Relaxed surfaces of Sc5MgAl4 (P4/mmm)

Miller indices refer to the conventional cell with roughly a = 3.4 Å, c = 17.7 Å. A slab's termination, or an adsorbate's site, needn't be the most stable one. Unless it was free, the lattice is the bulk crystal's, which may come from another functional.

A (001) slab (4 Al, 1 Mg and 5 Sc atoms), relaxed in RPBE with the first 6 atoms held:
10
Lattice="3.4475 0 0 0 3.4475 0 0 0 30.32" pbc="T T F"
Sc 0 0 10.84
Al 1.724 1.724 12.516
Sc 0 0 14.191
Al 1.724 1.724 15.866
Sc 0 0 17.542
Al 1.724 1.724 19.26
Sc 0 0 7.508
Al 1.724 1.724 9.122
Sc 0 0 20.953
Mg 1.724 1.724 23.007

A (001) slab with N added as an adsorbate (16 Al, 4 Mg, 1 N and 20 Sc atoms), relaxed in RPBE with the first 28 atoms held:
41
Lattice="6.895 0 0 0 6.895 0 0 0 30.32" pbc="T T F"
Mg 1.724 1.724 6.063
Mg 5.171 1.724 6.063
Mg 1.724 5.171 6.063
Mg 5.171 5.171 6.063
Sc 0 0 8.117
Sc 3.448 0 8.117
Sc 0 3.448 8.117
Sc 3.448 3.448 8.117
Al 1.724 1.724 9.81
Al 5.171 1.724 9.81
Al 1.724 5.171 9.81
Al 5.171 5.171 9.81
Sc 0 0 11.528
Sc 3.448 0 11.528
Sc 0 3.448 11.528
Sc 3.448 3.448 11.528
Al 1.724 1.724 13.204
Al 5.171 1.724 13.204
Al 1.724 5.171 13.204
Al 5.171 5.171 13.204
Sc 0 0 14.879
Sc 3.448 0 14.879
Sc 0 3.448 14.879
Sc 3.448 3.448 14.879
Al 1.724 1.724 16.554
Al 5.171 1.724 16.554
Al 1.724 5.171 16.554
Al 5.171 5.171 16.554
Sc 3.477 3.477 18.226
Sc 6.866 3.477 18.226
Sc 3.477 6.866 18.226
Sc 6.866 6.866 18.226
Al 1.724 1.724 19.751
Al 5.171 1.724 19.952
Al 1.724 5.171 19.952
Al 5.171 5.171 20.101
Sc 0.136 0.136 21.564
Sc 3.312 0.136 21.564
Sc 0.136 3.312 21.564
Sc 3.312 3.312 21.564
N 1.724 1.724 21.791

A (001) slab with H added as an adsorbate (16 Al, 1 H, 4 Mg and 20 Sc atoms), relaxed in RPBE with the first 28 atoms held:
41
Lattice="6.895 0 0 0 6.895 0 0 0 30.32" pbc="T T F"
Mg 1.724 1.724 6.063
Mg 5.171 1.724 6.063
Mg 1.724 5.171 6.063
Mg 5.171 5.171 6.063
Sc 0 0 8.117
Sc 3.448 0 8.117
Sc 0 3.448 8.117
Sc 3.448 3.448 8.117
Al 1.724 1.724 9.81
Al 5.171 1.724 9.81
Al 1.724 5.171 9.81
Al 5.171 5.171 9.81
Sc 0 0 11.528
Sc 3.448 0 11.528
Sc 0 3.448 11.528
Sc 3.448 3.448 11.528
Al 1.724 1.724 13.204
Al 5.171 1.724 13.204
Al 1.724 5.171 13.204
Al 5.171 5.171 13.204
Sc 0 0 14.879
Sc 3.448 0 14.879
Sc 0 3.448 14.879
Sc 3.448 3.448 14.879
Al 1.724 1.724 16.554
Al 5.171 1.724 16.554
Al 1.724 5.171 16.554
Al 5.171 5.171 16.554
Sc 3.456 0 18.22
Sc 6.886 0 18.22
Sc 0.044 3.448 18.229
Sc 3.404 3.448 18.229
Al 5.171 1.763 19.919
Al 5.171 5.132 19.919
Al 1.724 1.597 19.996
Al 1.724 5.298 19.996
Sc 0.031 3.448 21.503
Sc 3.416 3.448 21.503
Sc 3.618 0 21.666
Sc 6.724 0 21.666
H 5.171 0 22.964

A (001) slab with H added as an adsorbate (16 Al, 1 H, 4 Mg and 20 Sc atoms), relaxed in RPBE with the first 32 atoms held:
41
Lattice="6.895 0 0 0 6.895 0 0 0 30.32" pbc="T T F"
Sc 0 0 6.258
Sc 3.448 0 6.258
Sc 0 3.448 6.258
Sc 3.448 3.448 6.258
Al 1.724 1.724 7.872
Al 5.171 1.724 7.872
Al 1.724 5.171 7.872
Al 5.171 5.171 7.872
Sc 0 0 9.59
Sc 3.448 0 9.59
Sc 0 3.448 9.59
Sc 3.448 3.448 9.59
Al 1.724 1.724 11.266
Al 5.171 1.724 11.266
Al 1.724 5.171 11.266
Al 5.171 5.171 11.266
Sc 0 0 12.941
Sc 3.448 0 12.941
Sc 0 3.448 12.941
Sc 3.448 3.448 12.941
Al 1.724 1.724 14.616
Al 5.171 1.724 14.616
Al 1.724 5.171 14.616
Al 5.171 5.171 14.616
Sc 0 0 16.292
Sc 3.448 0 16.292
Sc 0 3.448 16.292
Sc 3.448 3.448 16.292
Al 1.724 1.724 18.01
Al 5.171 1.724 18.01
Al 1.724 5.171 18.01
Al 5.171 5.171 18.01
Sc 3.448 0.02 19.683
Sc 3.448 3.427 19.683
Sc 0 3.5 19.735
Sc 0 6.842 19.735
H 0 5.171 20.884
Mg 1.732 1.724 21.742
Mg 5.163 1.724 21.742
Mg 1.824 5.171 21.746
Mg 5.071 5.171 21.746

A (001) slab with H added as an adsorbate (16 Al, 1 H, 4 Mg and 20 Sc atoms), relaxed in RPBE with the first 28 atoms held:
41
Lattice="6.895 0 0 0 6.895 0 0 0 30.32" pbc="T T F"
Mg 1.724 1.724 6.063
Mg 5.171 1.724 6.063
Mg 1.724 5.171 6.063
Mg 5.171 5.171 6.063
Sc 0 0 8.117
Sc 3.448 0 8.117
Sc 0 3.448 8.117
Sc 3.448 3.448 8.117
Al 1.724 1.724 9.81
Al 5.171 1.724 9.81
Al 1.724 5.171 9.81
Al 5.171 5.171 9.81
Sc 0 0 11.528
Sc 3.448 0 11.528
Sc 0 3.448 11.528
Sc 3.448 3.448 11.528
Al 1.724 1.724 13.204
Al 5.171 1.724 13.204
Al 1.724 5.171 13.204
Al 5.171 5.171 13.204
Sc 0 0 14.879
Sc 3.448 0 14.879
Sc 0 3.448 14.879
Sc 3.448 3.448 14.879
Al 1.724 1.724 16.554
Al 5.171 1.724 16.554
Al 1.724 5.171 16.554
Al 5.171 5.171 16.554
Sc 0 0 18.225
Sc 3.479 3.479 18.208
Sc 6.856 3.464 18.234
Sc 3.464 6.856 18.234
Al 1.768 1.768 19.839
Al 5.135 1.676 19.966
Al 1.676 5.135 19.966
Al 5.204 5.204 20.04
Sc 3.48 3.48 21.519
Sc 0.024 0.024 21.595
Sc 3.225 0.111 21.634
Sc 0.111 3.225 21.634
H 1.128 1.128 22.882

A (001) slab with OH added as an adsorbate (16 Al, 1 H, 4 Mg, 1 O and 20 Sc atoms), relaxed in RPBE with the first 28 atoms held:
42
Lattice="6.895 0 0 0 6.895 0 0 0 30.32" pbc="T T F"
Mg 1.724 1.724 6.063
Mg 5.171 1.724 6.063
Mg 1.724 5.171 6.063
Mg 5.171 5.171 6.063
Sc 0 0 8.117
Sc 3.448 0 8.117
Sc 0 3.448 8.117
Sc 3.448 3.448 8.117
Al 1.724 1.724 9.81
Al 5.171 1.724 9.81
Al 1.724 5.171 9.81
Al 5.171 5.171 9.81
Sc 0 0 11.528
Sc 3.448 0 11.528
Sc 0 3.448 11.528
Sc 3.448 3.448 11.528
Al 1.724 1.724 13.204
Al 5.171 1.724 13.204
Al 1.724 5.171 13.204
Al 5.171 5.171 13.204
Sc 0 0 14.879
Sc 3.448 0 14.879
Sc 0 3.448 14.879
Sc 3.448 3.448 14.879
Al 1.724 1.724 16.554
Al 5.171 1.724 16.554
Al 1.724 5.171 16.554
Al 5.171 5.171 16.554
Sc 0.008 3.448 18.219
Sc 3.44 3.448 18.219
Sc 3.487 6.892 18.244
Sc 6.856 6.892 18.244
Al 1.724 1.719 19.942
Al 5.171 1.871 19.998
Al 5.171 5.022 20.009
Al 1.724 5.173 19.955
Sc 3.491 0.002 21.491
Sc 6.851 0.002 21.491
Sc 0.165 3.45 21.763
Sc 3.282 3.45 21.763
O 1.724 3.488 23.218
H 1.724 2.714 23.812

A (001) slab with OH added as an adsorbate (16 Al, 1 H, 4 Mg, 1 O and 20 Sc atoms), relaxed in RPBE with the first 28 atoms held:
42
Lattice="6.895 0 0 0 6.895 0 0 0 30.32" pbc="T T F"
Mg 1.724 1.724 6.063
Mg 5.171 1.724 6.063
Mg 1.724 5.171 6.063
Mg 5.171 5.171 6.063
Sc 0 0 8.117
Sc 3.448 0 8.117
Sc 0 3.448 8.117
Sc 3.448 3.448 8.117
Al 1.724 1.724 9.81
Al 5.171 1.724 9.81
Al 1.724 5.171 9.81
Al 5.171 5.171 9.81
Sc 0 0 11.528
Sc 3.448 0 11.528
Sc 0 3.448 11.528
Sc 3.448 3.448 11.528
Al 1.724 1.724 13.204
Al 5.171 1.724 13.204
Al 1.724 5.171 13.204
Al 5.171 5.171 13.204
Sc 0 0 14.879
Sc 3.448 0 14.879
Sc 0 3.448 14.879
Sc 3.448 3.448 14.879
Al 1.724 1.724 16.554
Al 5.171 1.724 16.554
Al 1.724 5.171 16.554
Al 5.171 5.171 16.554
Sc 0 0.001 18.192
Sc 0 3.447 18.237
Sc 3.448 6.894 18.237
Sc 3.448 3.449 18.251
Al 1.674 1.671 19.973
Al 5.222 1.671 19.973
Al 1.666 5.226 19.973
Al 5.229 5.226 19.973
Sc 3.448 3.452 21.483
Sc 0 3.442 21.556
Sc 3.448 6.893 21.556
Sc 0 0.009 21.85
O 0 0.102 23.746
H 0 0.118 24.707

A (001) slab with Mg beyond the crystal's formula (4 Al, 2 Mg and 5 Sc atoms), relaxed in r2SCAN:
11
Lattice="3.4102 0 0 0 3.4102 0 0 0 32.0231" pbc="T T F"
Mg 1.705 1.705 7.312
Sc 0 0 9.334
Al 1.705 1.705 11.014
Sc 0 0 12.704
Al 1.705 1.705 14.362
Sc 0 0 16.012
Al 1.705 1.705 17.661
Sc 0 0 19.319
Al 1.705 1.705 21.009
Sc 0 0 22.689
Mg 1.705 1.705 24.711

A (001) slab with Al2Mg2Sc3 beyond the crystal's formula (6 Al, 3 Mg and 8 Sc atoms), relaxed in r2SCAN:
17
Lattice="3.4102 0 0 0 3.4102 0 0 0 42.0406" pbc="T T F"
Mg 1.705 1.705 7.052
Sc 0 0 9.079
Al 1.705 1.705 10.758
Sc 0 0 12.447
Al 1.705 1.705 14.112
Sc 0 0 15.77
Al 1.705 1.705 17.46
Sc 0 0 19.12
Mg 1.705 1.705 21.02
Sc 0 0 22.921
Al 1.705 1.705 24.581
Sc 0 0 26.27
Al 1.705 1.705 27.929
Sc 0 0 29.593
Al 1.705 1.705 31.283
Sc 0 0 32.961
Mg 1.705 1.705 34.989

A (001) slab with Mg2Sc beyond the crystal's formula (4 Al, 3 Mg and 6 Sc atoms), relaxed in r2SCAN:
13
Lattice="3.4102 0 0 0 3.4102 0 0 0 35.3326" pbc="T T F"
Mg 1.705 1.705 7.016
Sc 0 0 9.043
Al 1.705 1.705 10.723
Sc 0 0 12.415
Al 1.705 1.705 14.112
Sc 0 0 15.769
Mg 1.705 1.705 17.666
Sc 0 0 19.564
Al 1.705 1.705 21.22
Sc 0 0 22.917
Al 1.705 1.705 24.61
Sc 0 0 26.29
Mg 1.705 1.705 28.317

A (001) slab with Al2Mg3Sc4 beyond the crystal's formula (6 Al, 4 Mg and 9 Sc atoms), relaxed in r2SCAN:
19
Lattice="3.4102 0 0 0 3.4102 0 0 0 45.8366" pbc="T T F"
Mg 1.705 1.705 7.013
Sc 0 0 9.054
Al 1.705 1.705 10.775
Sc 0 0 12.471
Mg 1.705 1.705 14.364
Sc 0 0 16.255
Al 1.705 1.705 17.907
Sc 0 0 19.602
Al 1.705 1.705 21.262
Sc 0 0 22.918
Al 1.705 1.705 24.574
Sc 0 0 26.234
Al 1.705 1.705 27.929
Sc 0 0 29.582
Mg 1.705 1.705 31.473
Sc 0 0 33.366
Al 1.705 1.705 35.062
Sc 0 0 36.783
Mg 1.705 1.705 38.823

A (001) slab with Al2 beyond the crystal's formula (10 Al, 2 Mg and 10 Sc atoms), relaxed in r2SCAN:
22
Lattice="4.8227 0 0 0 4.8227 0 0 0 32.0231" pbc="T T F"
Mg 0 2.411 7.408
Al 2.411 0 7.785
Sc 0 0 9.324
Sc 2.411 2.411 9.324
Al 2.411 0 10.99
Al 0 2.411 11.014
Sc 0 0 12.692
Sc 2.411 2.411 12.692
Al 2.411 0 14.357
Al 0 2.411 14.358
Sc 0 0 16.012
Sc 2.411 2.411 16.012
Al 2.411 0 17.666
Al 0 2.411 17.665
Sc 0 0 19.331
Sc 2.411 2.411 19.331
Al 2.411 0 21.033
Al 0 2.411 21.009
Sc 0 0 22.699
Sc 2.411 2.411 22.699
Al 2.411 0 24.238
Mg 0 2.411 24.616
